Relaxed structures from a DFT study of the etch step (*O)3TiF + HF(g) → (*O)2TiF2···*OH (HF adding across the Ti-O back bond; Ti in place of the reacting Si atom) on α-cristobalite SiO2(101) with 4.9 single silanols per nm²

They can include metastable forms, forms that only their symmetry keeps from distorting, and reference structures, such as a clean host or a free molecule. Many lattices were held, and may come from another functional. Learned potentials proposed many of the starting structures, and made any amorphous part.

A slab (2 F, 16 H, 63 O, 31 Si and 1 Ti atoms), relaxed in r2SCAN+rVV10 with the first 40 atoms held:
113
Lattice="12.8567 0 0 -2.0524 12.6918 0 0 0 22.5" pbc="T T F"
H 7.08 2.814 6
H 3.353 5.987 6
H -0.375 9.16 6
H 8.755 12.333 6
H 1.73 0.184 6.474
H 10.859 3.357 6.474
H 7.132 6.53 6.474
H 3.405 9.703 6.474
O 5.86 1.102 7.332
O 2.133 4.275 7.332
O 11.262 7.448 7.332
O 7.535 10.621 7.332
Si 6.589 2.542 7.355
Si 2.862 5.715 7.355
Si -0.866 8.888 7.355
Si 8.264 12.061 7.355
Si 2.254 0.295 7.843
O 9.267 0.518 7.774
Si 11.383 3.467 7.843
O 5.539 3.691 7.774
Si 7.656 6.64 7.843
O 1.812 6.864 7.774
Si 3.929 9.813 7.843
O 10.941 10.037 7.774
O 0 2.816 7.898
O 9.129 5.989 7.898
O 5.402 9.162 7.898
O 1.675 12.335 7.898
Si 5.232 0.017 8.345
O 2.383 1.84 8.29
Si 1.505 3.19 8.345
O 11.512 5.013 8.29
Si 10.634 6.363 8.345
O 7.785 8.186 8.29
Si 6.907 9.536 8.345
O 4.058 11.358 8.29
O 7.806 2.577 8.414
O 4.078 5.75 8.414
O 0.351 8.923 8.414
O 9.481 12.096 8.414
Si 9.109 1.72 8.852
O 10.41 2.678 8.864
Si 5.377 4.891 8.852
O 6.68 5.846 8.867
Si 1.649 8.065 8.853
O 2.954 9.02 8.868
Si 10.777 11.237 8.851
O -0.773 12.19 8.866
O 5.249 0.633 9.834
O 1.556 3.866 9.809
O 10.683 7.023 9.813
O 6.876 10.155 9.842
O 5.192 4.294 10.348
O 1.442 7.491 10.349
O 10.548 10.665 10.343
O 8.948 1.154 10.356
Si 4.49 0.395 11.232
O 0.245 2.143 11.246
O 9.188 5.383 11.192
O 1.667 11.662 11.21
Si 0.939 3.603 11.269
Si 10.007 6.779 11.251
O 5.558 8.419 11.315
Si 6.265 9.88 11.315
O 3.446 1.612 11.475
O -0.128 4.759 11.625
O 9.01 7.994 11.592
O 5.211 11.033 11.757
Si 9.524 1.409 11.854
Si 5.714 4.45 11.871
Si 1.942 7.672 11.88
Si 11.076 10.835 11.864
O 10.994 0.778 12.039
O -0.334 10.135 12.021
O 7.205 3.87 12.085
O 3.408 7.037 12.072
O 9.654 2.989 12.176
Si 8.741 4.311 12.327
O 5.752 5.989 12.328
O 2.063 9.236 12.285
Si 1.184 10.588 12.326
O -1.573 12.392 12.251
O 5.557 0.466 12.44
Si 12.536 1.101 12.356
O 2.128 3.688 12.378
O 11.163 6.754 12.382
Si 4.944 7.391 12.416
O 7.46 9.954 12.403
Si 3.355 2.684 12.688
O 4.752 3.523 12.821
Si -0.376 5.896 12.756
O 0.896 6.893 12.84
Si 8.773 9.088 12.767
O 8.52 0.677 12.882
O 10.036 10.098 12.856
Ti 5.01 12.329 13.002
O -0.126 1.768 13.83
O 8.934 4.992 13.794
O 1.36 11.337 13.766
O 5.032 8.019 13.902
H 5.963 2.451 13.965
O 2.991 1.934 14.086
H 0.772 1.711 14.189
H 9.823 4.924 14.172
O -0.739 5.194 14.179
O 8.457 8.346 14.175
H 3.402 1.075 14.251
H 8.755 7.436 14.284
H 5.899 8.232 14.266
H -0.334 4.341 14.375
F 6.444 1.892 14.541
H 1.665 10.809 14.509
F 4.81 11.559 14.576

A slab (2 F, 16 H, 63 O, 31 Si and 1 Ti atoms), relaxed in r2SCAN+rVV10 with the first 40 atoms held:
113
Lattice="12.8567 0 0 -2.0524 12.6918 0 0 0 22.5" pbc="T T F"
H 7.08 2.814 6
H 3.353 5.987 6
H -0.375 9.16 6
H 8.755 12.333 6
H 1.73 0.184 6.474
H 10.859 3.357 6.474
H 7.132 6.53 6.474
H 3.405 9.703 6.474
O 5.86 1.102 7.332
O 2.133 4.275 7.332
O 11.262 7.448 7.332
O 7.535 10.621 7.332
Si 6.589 2.542 7.355
Si 2.862 5.715 7.355
Si -0.866 8.888 7.355
Si 8.264 12.061 7.355
Si 2.254 0.295 7.843
O 9.267 0.518 7.774
Si 11.383 3.467 7.843
O 5.539 3.691 7.774
Si 7.656 6.64 7.843
O 1.812 6.864 7.774
Si 3.929 9.813 7.843
O 10.941 10.037 7.774
O 0 2.816 7.898
O 9.129 5.989 7.898
O 5.402 9.162 7.898
O 1.675 12.335 7.898
Si 5.232 0.017 8.345
O 2.383 1.84 8.29
Si 1.505 3.19 8.345
O 11.512 5.013 8.29
Si 10.634 6.363 8.345
O 7.785 8.186 8.29
Si 6.907 9.536 8.345
O 4.058 11.358 8.29
O 7.806 2.577 8.414
O 4.078 5.75 8.414
O 0.351 8.923 8.414
O 9.481 12.096 8.414
Si 10.778 11.238 8.85
Si 9.108 1.719 8.85
O 10.407 2.678 8.864
Si 5.38 4.892 8.852
O 6.68 5.851 8.864
Si 1.649 8.065 8.851
O 2.953 9.021 8.867
O -0.774 12.191 8.865
O 5.232 0.627 9.842
O 1.546 3.865 9.809
O 10.668 7.022 9.816
O 6.896 10.164 9.836
O 8.947 1.134 10.35
O 5.222 4.292 10.345
O 1.442 7.483 10.343
O 10.552 10.662 10.341
Si 4.468 0.431 11.248
O 0.153 2.183 11.224
O 9.123 5.45 11.227
O 1.622 11.709 11.242
Si 0.883 3.626 11.253
Si 9.98 6.823 11.254
O 5.495 8.499 11.312
Si 6.251 9.931 11.298
O 3.461 1.676 11.492
O -0.167 4.81 11.575
O 9.008 8.064 11.583
O 5.235 11.139 11.677
Si 9.498 1.435 11.844
Si 5.695 4.496 11.882
Si 1.935 7.684 11.873
Si 11.066 10.867 11.862
O 10.951 0.787 12.092
O 9.636 3.027 12.097
O 3.399 7.049 12.086
O -0.353 10.162 12.055
O 7.174 3.888 12.155
O 2.054 9.255 12.249
O -1.588 12.432 12.21
Si 8.718 4.335 12.331
O 5.785 6.059 12.257
Si 1.173 10.605 12.343
Si 12.504 1.127 12.351
O 2.035 3.69 12.392
O 11.131 6.786 12.391
Si 4.936 7.429 12.405
O 7.424 9.992 12.411
O 5.532 0.469 12.469
Si 3.326 2.76 12.698
Si -0.399 5.924 12.731
O 4.649 3.682 12.812
O 0.875 6.916 12.831
Si 8.753 9.146 12.764
O 8.463 0.785 12.904
O 10.007 10.163 12.859
Ti 4.988 12.336 12.998
O -0.12 1.784 13.823
O 8.964 4.916 13.833
O 1.373 11.297 13.805
O 5.035 8.026 13.902
H 0.793 1.745 14.15
O 2.961 2.007 14.097
H 9.888 4.922 14.129
O -0.761 5.195 14.144
O 8.431 8.408 14.174
H 3.481 1.229 14.331
H -0.318 4.362 14.345
H 5.902 8.262 14.252
H 7.402 1.919 14.406
H 8.841 7.557 14.356
H 1.787 10.766 14.491
F 4.807 11.355 14.458
F 6.734 1.381 14.768

A slab (2 F, 16 H, 63 O, 31 Si and 1 Ti atoms), relaxed in r2SCAN+rVV10 with the first 40 atoms held:
113
Lattice="12.8567 0 0 -2.0524 12.6918 0 0 0 22.5" pbc="T T F"
H 7.08 2.814 6
H 3.353 5.987 6
H -0.375 9.16 6
H 8.755 12.333 6
H 1.73 0.184 6.474
H 10.859 3.357 6.474
H 7.132 6.53 6.474
H 3.405 9.703 6.474
O 5.86 1.102 7.332
O 2.133 4.275 7.332
O 11.262 7.448 7.332
O 7.535 10.621 7.332
Si 6.589 2.542 7.355
Si 2.862 5.715 7.355
Si -0.866 8.888 7.355
Si 8.264 12.061 7.355
Si 2.254 0.295 7.843
O 9.267 0.518 7.774
Si 11.383 3.467 7.843
O 5.539 3.691 7.774
Si 7.656 6.64 7.843
O 1.812 6.864 7.774
Si 3.929 9.813 7.843
O 10.941 10.037 7.774
O 0 2.816 7.898
O 9.129 5.989 7.898
O 5.402 9.162 7.898
O 1.675 12.335 7.898
Si 5.232 0.017 8.345
O 2.383 1.84 8.29
Si 1.505 3.19 8.345
O 11.512 5.013 8.29
Si 10.634 6.363 8.345
O 7.785 8.186 8.29
Si 6.907 9.536 8.345
O 4.058 11.358 8.29
O 7.806 2.577 8.414
O 4.078 5.75 8.414
O 0.351 8.923 8.414
O 9.481 12.096 8.414
Si 9.107 1.722 8.84
Si 10.774 11.236 8.849
O 10.409 2.675 8.868
Si 5.378 4.891 8.854
O 6.68 5.847 8.864
Si 1.65 8.063 8.856
O 2.953 9.021 8.865
O -0.774 12.186 8.867
O 5.264 0.625 9.847
O 1.544 3.864 9.808
O 10.69 7.027 9.81
O 6.907 10.162 9.838
O 8.938 1.142 10.346
O 5.206 4.283 10.342
O 1.463 7.477 10.35
O 10.494 10.672 10.333
O 0.188 2.155 11.225
O 9.159 5.419 11.186
Si 10.004 6.8 11.243
Si 4.527 0.41 11.266
Si 0.903 3.609 11.259
O 5.546 8.468 11.314
Si 6.299 9.902 11.313
O 1.728 11.668 11.252
O 3.484 1.628 11.505
O -0.164 4.771 11.601
O 9.017 8.024 11.578
O 5.299 11.1 11.741
Si 9.535 1.462 11.802
Si 11.06 10.843 11.838
Si 5.697 4.468 11.877
Si 1.947 7.681 11.886
O -0.348 10.156 11.914
O 10.964 0.794 12.091
O 9.656 3.031 12.128
O 7.191 3.879 12.103
O 3.422 7.075 12.11
O -1.598 12.402 12.221
Si 8.719 4.344 12.315
O 5.786 6.026 12.266
O 2.024 9.244 12.272
Si 1.145 10.595 12.33
Si 12.528 1.112 12.355
O 2.07 3.674 12.379
O 11.151 6.767 12.382
Si 4.969 7.416 12.417
O 7.48 9.963 12.419
O 5.584 0.489 12.509
Si 3.341 2.721 12.7
Si -0.385 5.904 12.741
O 4.67 3.636 12.815
O 0.899 6.877 12.83
Si 8.792 9.096 12.773
O 8.465 0.769 12.854
O 10.054 10.104 12.865
Ti 4.77 12.056 13.178
H 8.696 0.852 13.794
O -0.116 1.768 13.827
O 8.956 4.978 13.796
O 1.116 11.277 13.809
O 5.132 8.009 13.91
F 3.714 10.821 13.933
O 2.946 1.964 14.091
H 9.872 4.96 14.115
H 3.28 1.067 14.218
H 0.797 1.754 14.157
O -0.768 5.199 14.16
O 8.47 8.34 14.173
H 8.827 7.455 14.311
H 6.024 8.12 14.26
H 1.924 11.082 14.307
H -0.305 4.39 14.402
F 5.481 12.428 14.809

A slab (2 F, 16 H, 63 O, 31 Si and 1 Ti atoms), relaxed in r2SCAN+rVV10 with the first 40 atoms held:
113
Lattice="12.8567 0 0 -2.0524 12.6918 0 0 0 22.5" pbc="T T F"
H 7.08 2.814 6
H 3.353 5.987 6
H -0.375 9.16 6
H 8.755 12.333 6
H 1.73 0.184 6.474
H 10.859 3.357 6.474
H 7.132 6.53 6.474
H 3.405 9.703 6.474
O 5.86 1.102 7.332
O 2.133 4.275 7.332
O 11.262 7.448 7.332
O 7.535 10.621 7.332
Si 6.589 2.542 7.355
Si 2.862 5.715 7.355
Si -0.866 8.888 7.355
Si 8.264 12.061 7.355
Si 2.254 0.295 7.843
O 9.267 0.518 7.774
Si 11.383 3.467 7.843
O 5.539 3.691 7.774
Si 7.656 6.64 7.843
O 1.812 6.864 7.774
Si 3.929 9.813 7.843
O 10.941 10.037 7.774
O 0 2.816 7.898
O 9.129 5.989 7.898
O 5.402 9.162 7.898
O 1.675 12.335 7.898
Si 5.232 0.017 8.345
O 2.383 1.84 8.29
Si 1.505 3.19 8.345
O 11.512 5.013 8.29
Si 10.634 6.363 8.345
O 7.785 8.186 8.29
Si 6.907 9.536 8.345
O 4.058 11.358 8.29
O 7.806 2.577 8.414
O 4.078 5.75 8.414
O 0.351 8.923 8.414
O 9.481 12.096 8.414
Si 9.11 1.722 8.846
Si 1.647 8.064 8.848
O 10.409 2.681 8.862
Si 5.379 4.893 8.852
O 6.68 5.85 8.866
O 2.954 9.016 8.87
Si 10.775 11.237 8.853
O -0.772 12.186 8.866
O 1.543 3.844 9.816
O 10.692 7.014 9.815
O 6.901 10.17 9.836
O 5.258 0.595 9.861
O 8.948 1.147 10.34
O 1.424 7.463 10.332
O 10.522 10.671 10.345
O 5.192 4.324 10.355
O 0.16 2.112 11.212
O 9.166 5.371 11.173
Si 9.999 6.756 11.241
O 5.515 8.442 11.223
O 1.676 11.648 11.247
Si 4.517 0.373 11.28
Si 0.881 3.562 11.254
Si 6.264 9.895 11.293
O 3.491 1.609 11.513
O -0.184 4.729 11.586
O 8.999 7.972 11.569
O 5.256 11.043 11.782
Si 9.459 1.413 11.853
Si 5.675 4.472 11.893
Si 1.892 7.651 11.866
Si 11.033 10.835 11.873
O -0.371 10.156 12.017
O 10.915 0.768 12.106
O 7.165 3.898 12.114
O 3.381 7.051 12.069
O 9.609 2.992 12.174
Si 8.708 4.319 12.324
O 5.753 6.035 12.333
Si 4.923 7.408 12.312
O 2.002 9.208 12.268
O -1.648 12.389 12.282
Si 12.468 1.101 12.364
O 2.04 3.628 12.384
O 11.14 6.726 12.387
O 7.429 9.883 12.417
Si 1.146 10.578 12.351
O 5.541 0.406 12.543
Si 3.327 2.698 12.706
Si -0.405 5.846 12.739
O 8.386 0.725 12.831
O 4.64 3.643 12.815
O 0.875 6.836 12.822
Si 8.758 9.04 12.761
O 10.004 10.066 12.858
Ti 4.987 12.272 13.125
O -0.156 1.814 13.813
O 8.93 5.017 13.783
O 5.058 8.149 13.798
O 1.253 11.244 13.833
H 4.368 9.451 13.941
F 3.93 10.339 14.003
O 2.956 1.954 14.107
H 9.827 4.94 14.144
H 0.75 1.758 14.156
O -0.753 5.119 14.153
H 5.954 8.179 14.173
O 8.422 8.266 14.153
H 3.377 1.104 14.286
H -0.415 4.224 14.285
H 8.748 7.362 14.253
H 1.999 10.931 14.358
F 5.104 12.313 14.9

A slab (2 F, 16 H, 63 O, 31 Si and 1 Ti atoms), relaxed in r2SCAN+rVV10 with the first 40 atoms held:
113
Lattice="12.8567 0 0 -2.0524 12.6918 0 0 0 22.5" pbc="T T F"
H 7.08 2.814 6
H 3.353 5.987 6
H -0.375 9.16 6
H 8.755 12.333 6
H 1.73 0.184 6.474
H 10.859 3.357 6.474
H 7.132 6.53 6.474
H 3.405 9.703 6.474
O 5.86 1.102 7.332
O 2.133 4.275 7.332
O 11.262 7.448 7.332
O 7.535 10.621 7.332
Si 6.589 2.542 7.355
Si 2.862 5.715 7.355
Si -0.866 8.888 7.355
Si 8.264 12.061 7.355
Si 2.254 0.295 7.843
O 9.267 0.518 7.774
Si 11.383 3.467 7.843
O 5.539 3.691 7.774
Si 7.656 6.64 7.843
O 1.812 6.864 7.774
Si 3.929 9.813 7.843
O 10.941 10.037 7.774
O 0 2.816 7.898
O 9.129 5.989 7.898
O 5.402 9.162 7.898
O 1.675 12.335 7.898
Si 5.232 0.017 8.345
O 2.383 1.84 8.29
Si 1.505 3.19 8.345
O 11.512 5.013 8.29
Si 10.634 6.363 8.345
O 7.785 8.186 8.29
Si 6.907 9.536 8.345
O 4.058 11.358 8.29
O 7.806 2.577 8.414
O 4.078 5.75 8.414
O 0.351 8.923 8.414
O 9.481 12.096 8.414
Si 5.381 4.893 8.846
Si 9.105 1.718 8.852
O 10.409 2.675 8.864
O 6.681 5.85 8.867
Si 1.652 8.066 8.855
O 2.954 9.021 8.866
Si 10.774 11.238 8.851
O -0.774 12.187 8.868
O 5.258 0.623 9.839
O 1.549 3.814 9.836
O 10.688 7.011 9.818
O 6.883 10.202 9.818
O 8.909 1.142 10.345
O 5.202 4.307 10.341
O 10.518 10.67 10.343
O 1.481 7.493 10.36
O 0.163 2.087 11.241
O 9.244 5.308 11.19
O 5.52 8.454 11.19
O 1.674 11.663 11.23
Si 4.528 0.381 11.253
Si 0.903 3.527 11.284
Si 10.02 6.727 11.252
Si 6.225 9.935 11.27
O 3.497 1.614 11.503
O -0.138 4.714 11.63
O 8.982 7.913 11.588
O 5.183 11.04 11.764
Si 9.452 1.337 11.858
Si 5.718 4.473 11.864
Si 1.939 7.69 11.903
Si 11.045 10.797 11.866
O 10.922 0.689 12.019
O -0.354 10.123 11.982
O 7.198 3.881 12.087
O 9.611 2.91 12.219
O 3.428 7.1 12.157
Si 8.746 4.265 12.334
O 5.801 6.038 12.277
Si 4.991 7.423 12.307
O 2.03 9.246 12.321
Si 1.149 10.6 12.347
O -1.632 12.348 12.313
Si 12.451 1.048 12.353
O 2.047 3.549 12.437
O 11.177 6.733 12.382
O 7.431 9.913 12.359
O 5.582 0.429 12.473
Si 3.392 2.69 12.71
Si 8.727 9.038 12.724
O 4.68 3.665 12.804
Si -0.366 5.862 12.752
O 0.912 6.851 12.831
O 10.013 10.013 12.841
O 8.446 0.601 12.874
Ti 4.949 12.264 13.185
O -0.258 1.747 13.822
O 8.947 4.966 13.793
O 5.311 8.125 13.789
O 1.284 11.235 13.831
H 4.993 9.471 14.032
H 1.096 12.172 13.955
O 3.192 1.902 14.13
H 6.245 8.044 14.072
O 8.312 8.291 14.122
H 9.843 4.911 14.158
O -0.725 5.164 14.18
H 0.547 1.55 14.313
H -0.354 4.29 14.345
H 8.733 7.442 14.31
F 4.833 10.442 14.284
H 3.982 1.796 14.671
F 6.702 0.084 14.878

A slab (2 F, 16 H, 63 O, 31 Si and 1 Ti atoms), relaxed in r2SCAN+rVV10 with the first 40 atoms held:
113
Lattice="12.8567 0 0 -2.0524 12.6918 0 0 0 22.5" pbc="T T F"
H 7.08 2.814 6
H 3.353 5.987 6
H -0.375 9.16 6
H 8.755 12.333 6
H 1.73 0.184 6.474
H 10.859 3.357 6.474
H 7.132 6.53 6.474
H 3.405 9.703 6.474
O 5.86 1.102 7.332
O 2.133 4.275 7.332
O 11.262 7.448 7.332
O 7.535 10.621 7.332
Si 6.589 2.542 7.355
Si 2.862 5.715 7.355
Si -0.866 8.888 7.355
Si 8.264 12.061 7.355
Si 2.254 0.295 7.843
O 9.267 0.518 7.774
Si 11.383 3.467 7.843
O 5.539 3.691 7.774
Si 7.656 6.64 7.843
O 1.812 6.864 7.774
Si 3.929 9.813 7.843
O 10.941 10.037 7.774
O 0 2.816 7.898
O 9.129 5.989 7.898
O 5.402 9.162 7.898
O 1.675 12.335 7.898
Si 5.232 0.017 8.345
O 2.383 1.84 8.29
Si 1.505 3.19 8.345
O 11.512 5.013 8.29
Si 10.634 6.363 8.345
O 7.785 8.186 8.29
Si 6.907 9.536 8.345
O 4.058 11.358 8.29
O 7.806 2.577 8.414
O 4.078 5.75 8.414
O 0.351 8.923 8.414
O 9.481 12.096 8.414
Si 9.109 1.721 8.852
O 10.41 2.678 8.864
Si 5.377 4.891 8.852
O 6.68 5.846 8.867
Si 1.649 8.064 8.853
O 2.954 9.019 8.868
Si 10.777 11.237 8.851
O -0.773 12.19 8.866
O 5.25 0.631 9.834
O 1.56 3.866 9.808
O 10.685 7.022 9.813
O 6.877 10.153 9.844
O 5.191 4.294 10.348
O 1.439 7.491 10.349
O 10.547 10.667 10.344
O 8.947 1.157 10.357
Si 4.494 0.39 11.234
O 0.253 2.136 11.24
O 9.192 5.376 11.188
O 1.673 11.656 11.211
Si 0.942 3.598 11.267
Si 10.01 6.772 11.25
O 5.558 8.414 11.312
Si 6.268 9.874 11.317
O 3.448 1.606 11.478
O -0.129 4.75 11.621
O 9.01 7.986 11.593
O 5.215 11.027 11.762
Si 9.524 1.408 11.855
Si 5.713 4.448 11.871
Si 1.94 7.666 11.88
Si 11.075 10.833 11.865
O 10.996 0.779 12.034
O -0.334 10.134 12.018
O 7.205 3.868 12.081
O 3.408 7.032 12.066
O 9.652 2.987 12.185
Si 8.741 4.31 12.326
O 5.752 5.987 12.33
O 2.06 9.229 12.29
Si 1.184 10.584 12.326
O -1.575 12.389 12.258
O 5.562 0.461 12.441
Si 12.538 1.1 12.353
O 2.129 3.684 12.377
O 11.166 6.746 12.381
Si 4.942 7.388 12.415
O 7.462 9.942 12.407
Si 3.356 2.68 12.69
O 4.753 3.519 12.821
Si -0.375 5.885 12.755
O 0.897 6.882 12.84
Si 8.777 9.078 12.769
O 8.525 0.671 12.883
O 10.036 10.092 12.856
Ti 5.014 12.324 13.004
O -0.126 1.778 13.824
O 8.928 5 13.791
O 1.359 11.334 13.765
O 5.023 8.019 13.9
H 5.971 2.446 13.966
O 2.991 1.932 14.088
H 0.771 1.72 14.186
H 9.815 4.931 14.174
O -0.734 5.176 14.175
O 8.473 8.333 14.179
H 3.398 1.071 14.251
H -0.357 4.305 14.346
H 8.739 7.41 14.267
H 5.888 8.239 14.266
F 6.456 1.889 14.541
H 1.65 10.804 14.512
F 4.82 11.558 14.581

A slab (2 F, 16 H, 63 O, 31 Si and 1 Ti atoms), relaxed in r2SCAN+rVV10 with the first 40 atoms held:
113
Lattice="12.8567 0 0 -2.0524 12.6918 0 0 0 22.5" pbc="T T F"
H 7.08 2.814 6
H 3.353 5.987 6
H -0.375 9.16 6
H 8.755 12.333 6
H 1.73 0.184 6.474
H 10.859 3.357 6.474
H 7.132 6.53 6.474
H 3.405 9.703 6.474
O 5.86 1.102 7.332
O 2.133 4.275 7.332
O 11.262 7.448 7.332
O 7.535 10.621 7.332
Si 6.589 2.542 7.355
Si 2.862 5.715 7.355
Si -0.866 8.888 7.355
Si 8.264 12.061 7.355
Si 2.254 0.295 7.843
O 9.267 0.518 7.774
Si 11.383 3.467 7.843
O 5.539 3.691 7.774
Si 7.656 6.64 7.843
O 1.812 6.864 7.774
Si 3.929 9.813 7.843
O 10.941 10.037 7.774
O 0 2.816 7.898
O 9.129 5.989 7.898
O 5.402 9.162 7.898
O 1.675 12.335 7.898
Si 5.232 0.017 8.345
O 2.383 1.84 8.29
Si 1.505 3.19 8.345
O 11.512 5.013 8.29
Si 10.634 6.363 8.345
O 7.785 8.186 8.29
Si 6.907 9.536 8.345
O 4.058 11.358 8.29
O 7.806 2.577 8.414
O 4.078 5.75 8.414
O 0.351 8.923 8.414
O 9.481 12.096 8.414
Si 9.109 1.721 8.852
O 10.41 2.678 8.864
Si 5.377 4.891 8.852
O 6.68 5.846 8.867
Si 1.648 8.065 8.852
O 2.954 9.019 8.868
Si 10.778 11.238 8.851
O -0.773 12.19 8.866
O 5.249 0.631 9.834
O 1.559 3.867 9.808
O 10.684 7.022 9.813
O 6.876 10.151 9.845
O 1.435 7.489 10.347
O 10.551 10.667 10.344
O 8.948 1.156 10.357
O 5.192 4.297 10.35
Si 4.493 0.39 11.233
O 0.253 2.137 11.239
O 9.188 5.378 11.189
Si 10.008 6.774 11.25
O 1.674 11.655 11.213
Si 0.941 3.599 11.267
O 5.557 8.415 11.318
Si 6.266 9.875 11.318
O 3.447 1.605 11.478
O -0.13 4.751 11.623
O 9.01 7.989 11.592
O 5.215 11.029 11.762
Si 9.525 1.408 11.853
Si 5.712 4.45 11.875
Si 1.938 7.664 11.877
Si 11.078 10.835 11.866
O 10.997 0.78 12.035
O -0.332 10.137 12.024
O 7.203 3.87 12.088
O 3.404 7.026 12.058
O 9.651 2.987 12.181
Si 8.74 4.311 12.328
O 5.748 5.988 12.338
O 2.064 9.227 12.285
Si 1.188 10.582 12.329
O -1.573 12.391 12.258
O 5.562 0.464 12.44
Si 12.539 1.101 12.354
O 2.129 3.684 12.377
O 11.163 6.747 12.381
Si 4.935 7.388 12.416
O 7.461 9.944 12.408
Si 3.355 2.679 12.69
O 4.752 3.519 12.822
Si -0.377 5.887 12.754
O 0.895 6.883 12.838
Si 8.777 9.081 12.769
O 8.528 0.67 12.883
O 10.036 10.095 12.854
Ti 5.014 12.327 13.004
O -0.125 1.777 13.824
O 8.934 4.998 13.793
O 1.365 11.322 13.774
O 4.997 8.021 13.901
H 5.981 2.433 13.966
O 2.99 1.929 14.087
H 3.387 1.062 14.245
H 0.772 1.719 14.186
H 9.823 4.93 14.17
O -0.739 5.181 14.176
O 8.475 8.338 14.179
H 8.746 7.416 14.271
H 5.854 8.257 14.274
H -0.349 4.319 14.359
F 6.467 1.873 14.537
H 1.743 10.806 14.491
F 4.808 11.554 14.577
